Relaxed crystal structures

NiV4S8 (C2/m), relaxed in r2SCAN:
{"group": "C2/m", "cell": {"a": 11.195, "b": 6.789, "c": 7.993, "beta": 133.49}, "sites": [["Ni", "2a", 0, 0, 0], ["V", "4h", 0, 0.2805, 0.5], ["V", "4i", 0.2762, 0, 0.0391], ["S", "4i", 0.0136, 0, 0.3181], ["S", "4i", 0.4416, 0, 0.6582], ["S", "8j", 0.2094, 0.2474, 0.1684]]}

Mg3VS4 (Cmmm), relaxed in r2SCAN:
{"group": "Cmmm", "cell": {"a": 7.326, "b": 10.34, "c": 3.64}, "sites": [["V", "2a", 0, 0, 0], ["Mg", "2b", 0.5, 0, 0], ["Mg", "4f", 0.25, 0.25, 0.5], ["S", "4i", 0, 0.2479, 0], ["S", "4h", 0.2468, 0, 0.5]]}

Li2VS2 (P-3m1), relaxed in r2SCAN:
{"group": "P-3m1", "cell": {"a": 3.802, "c": 6.131}, "sites": [["V", "1a", 0, 0, 0], ["S", "2d", "1/3", "2/3", 0.2268], ["Li", "2d", "1/3", "2/3", 0.6363]]}

V4Se3S (P-6m2), relaxed in r2SCAN:
{"group": "P-6m2", "cell": {"a": 3.699, "c": 11.998}, "sites": [["V", "2g", 0, 0, 0.116], ["V", "2g", 0, 0, 0.3724], ["S", "1c", "1/3", "2/3", 0], ["Se", "2i", "2/3", "1/3", 0.2449], ["Se", "1d", "1/3", "2/3", 0.5]]}

Li2V7S8 (P-3m1), relaxed in r2SCAN:
{"group": "P-3m1", "cell": {"a": 3.606, "c": 23.557}, "sites": [["V", "1a", 0, 0, 0], ["V", "2c", 0, 0, 0.1217], ["V", "2c", 0, 0, 0.2436], ["V", "2c", 0, 0, 0.3647], ["S", "2d", "1/3", "2/3", 0.0609], ["S", "2d", "2/3", "1/3", 0.1826], ["S", "2d", "1/3", "2/3", 0.3043], ["S", "2d", "2/3", "1/3", 0.4265], ["Li", "2d", "2/3", "1/3", 0.5347]]}
